Relaxed structures: R-3m TlBiTe2(10-14) on Fd-3m Ge(100)

2 cells of TlBiTe2(10-14) on 5 of Ge(100), with [1-210] along [01-3]; the film is strained by −1.3% and −4.8% in the plane and +0.3% along its normal. The learned potential PET-MAD placed the film on the substrate, for up to three pairs of terminations. DFT then relaxed up to 6 Å on each side of the interface, with the rest of the substrate held and the rest of the film rigid, and the same atoms of each slab alone.

The interface (14 Bi, 80 Ge, 10 H, 28 Te and 14 Tl atoms), relaxed in r2SCAN+rVV10:
146
Lattice="4.0008 8.0016 0 -8.0016 4.0008 0 0 0 60.48" pbc="T T F"
H -2.807 2.016 7.804
H -1.188 2.007 7.809
H -6.807 6.016 7.804
H -5.189 6.008 7.809
H -2.807 6.016 7.804
H -1.188 6.008 7.809
H 1.194 6.016 7.804
H 2.812 6.008 7.809
H -2.807 10.017 7.804
H -1.188 10.009 7.809
Ge -3.996 2.009 8.749
Ge 0.005 2.009 8.749
Ge -3.996 6.01 8.749
Ge 0.005 6.01 8.749
Ge -3.996 10.011 8.749
Ge 0.003 0.008 10.126
Ge -3.997 4.009 10.126
Ge 0.003 4.009 10.126
Ge -3.997 8.01 10.126
Ge 0.003 8.01 10.126
Ge -5.998 4.005 11.535
Ge -1.997 4.005 11.535
Ge 2.004 4.005 11.535
Ge -1.997 8.006 11.535
Ge 2.004 8.006 11.535
Ge -1.999 2.005 12.956
Ge -6 6.005 12.956
Ge -1.999 6.005 12.956
Ge 2.001 6.005 12.956
Ge -2 10.006 12.956
Ge -4.001 2 14.373
Ge 0 2 14.373
Ge -4.001 6.001 14.373
Ge 0 6.001 14.373
Ge -4.001 10.002 14.373
Ge 0 0 15.787
Ge -4.001 4.001 15.787
Ge 0 4.001 15.787
Ge -4.001 8.002 15.787
Ge 0 8.002 15.787
Ge -6.001 4.001 17.202
Ge -2 4.001 17.202
Ge 2 4.001 17.202
Ge -2 8.002 17.202
Ge 2 8.002 17.202
Ge -2 2 18.616
Ge -6.001 6.001 18.616
Ge -2 6.001 18.616
Ge 2 6.001 18.616
Ge -2 10.002 18.616
Ge -4.001 2 20.031
Ge 0 2 20.031
Ge -4.001 6.001 20.031
Ge 0 6.001 20.031
Ge -4.001 10.002 20.031
Ge 0 0 21.445
Ge -4.001 4.001 21.445
Ge 0 4.001 21.445
Ge -4.001 8.002 21.445
Ge 0 8.002 21.445
Ge -6.001 4.001 22.86
Ge -2 4.001 22.86
Ge 2 4.001 22.86
Ge -2 8.002 22.86
Ge 2 8.002 22.86
Ge -2 2 24.274
Ge -6.001 6.001 24.274
Ge -2 6.001 24.274
Ge 2 6.001 24.274
Ge -2 10.002 24.274
Ge -0.009 1.953 25.692
Ge -3.98 2.072 25.681
Ge 0.011 5.938 25.682
Ge -4.003 6.07 25.667
Ge -4.018 10.002 25.725
Ge 0.044 8 26.973
Ge -0.038 3.928 27.132
Ge -3.968 4.117 27.082
Ge -4.023 8.013 27.173
Ge 3.976 7.988 27.172
Ge -1.908 7.954 28.408
Ge -5.967 4.099 28.489
Ge -2.028 4.033 28.611
Ge -6.041 7.912 28.602
Ge 1.929 8.064 28.599
Ge -1.295 10.007 29.547
Ge 1.259 5.994 29.739
Ge -1.269 6.062 29.836
Ge -2.767 2.06 29.936
Ge -6.562 5.915 30.039
Te -4.588 5.664 31.896
Te -2.479 9.764 31.901
Tl 2.366 4.806 32.305
Bi -1.759 6.76 32.493
Tl 0.25 0.798 32.662
Bi -3.455 2.684 32.708
Te -0.722 3.882 33.123
Te 1.141 7.758 33.08
Tl -5.271 6.104 35.292
Tl -3.252 10.09 35.299
Te -4.204 3.064 35.942
Te -2.235 7.079 36.084
Bi -1.226 4.108 36.186
Bi 0.719 8.064 36.189
Te -0.303 1.104 36.326
Te 1.704 5.12 36.323
Te -1.327 4.133 39.288
Te 0.673 8.134 39.288
Bi -0.413 1.174 39.401
Tl -4.415 3.173 39.401
Bi 1.587 5.175 39.401
Tl -2.415 7.174 39.401
Te -5.498 6.218 39.512
Te -3.498 10.219 39.512
Te -0.466 1.202 42.556
Te 1.534 5.203 42.556
Tl -1.554 4.243 42.669
Bi -5.553 6.244 42.67
Tl 0.447 8.244 42.669
Bi -3.553 10.245 42.67
Te -4.637 3.287 42.781
Te -2.636 7.287 42.781
Te -5.606 6.272 45.825
Te -3.606 10.273 45.825
Tl -0.692 1.312 45.937
Bi -4.692 3.313 45.938
Tl 1.308 5.312 45.937
Bi -2.691 7.314 45.938
Te -1.775 4.356 46.049
Te 0.226 8.357 46.049
Te -4.809 3.372 49.135
Te -2.808 7.373 49.135
Te -0.964 1.444 49.27
Bi -1.928 4.428 49.293
Te 1.036 5.445 49.27
Tl -5.874 6.402 49.263
Bi 0.072 8.428 49.293
Tl -3.874 10.403 49.263
Bi -0.871 1.384 52.239
Bi 1.13 5.385 52.239
Te -1.87 4.393 52.342
Te 0.13 8.394 52.342
Tl -4.961 3.435 52.529
Tl -2.96 7.435 52.529
Te -6.053 6.483 52.599
Te -4.053 10.484 52.599

The strained slab of R-3m TlBiTe2(10-14) alone (14 Bi, 28 Te and 14 Tl atoms), relaxed in r2SCAN+rVV10:
56
Lattice="4.0008 8.0016 0 -8.0016 4.0008 0 0 0 33.6" pbc="T T F"
Te -5.049 6.052 6.825
Te -3.049 10.053 6.825
Tl -0.121 1.088 7.008
Tl 1.879 5.089 7.008
Te -1.241 4.149 7.151
Te 0.759 8.149 7.151
Bi -4.223 3.138 7.295
Bi -2.223 7.139 7.295
Tl -5.245 6.151 10.114
Tl -3.245 10.152 10.114
Te -4.155 3.106 10.249
Bi -1.175 4.117 10.196
Te -2.154 7.107 10.249
Bi 0.826 8.117 10.196
Te -0.295 1.176 10.372
Te 1.706 5.177 10.372
Te -1.317 4.196 13.424
Te 0.683 8.197 13.424
Bi -0.403 1.236 13.537
Tl -4.405 3.236 13.536
Bi 1.597 5.237 13.537
Tl -2.405 7.237 13.536
Te -5.488 6.28 13.648
Te -3.487 10.281 13.648
Te -0.456 1.264 16.692
Te 1.544 5.265 16.692
Tl -1.544 4.306 16.805
Bi -5.543 6.307 16.805
Tl 0.457 8.306 16.805
Bi -3.543 10.308 16.805
Te -4.626 3.349 16.916
Te -2.626 7.35 16.916
Te -5.596 6.335 19.96
Te -3.595 10.336 19.96
Tl -0.682 1.374 20.073
Bi -4.681 3.376 20.074
Tl 1.318 5.375 20.073
Bi -2.681 7.377 20.074
Te -1.765 4.419 20.185
Te 0.236 8.42 20.185
Te -4.799 3.435 23.27
Te -2.798 7.436 23.27
Te -0.954 1.506 23.406
Bi -1.918 4.49 23.429
Te 1.046 5.507 23.406
Tl -5.864 6.465 23.398
Bi 0.082 8.491 23.429
Tl -3.864 10.466 23.398
Bi -0.861 1.447 26.375
Bi 1.14 5.447 26.375
Te -1.86 4.456 26.478
Te 0.14 8.457 26.478
Tl -4.951 3.497 26.665
Te -6.043 6.545 26.734
Tl -2.95 7.498 26.665
Te -4.042 10.546 26.734
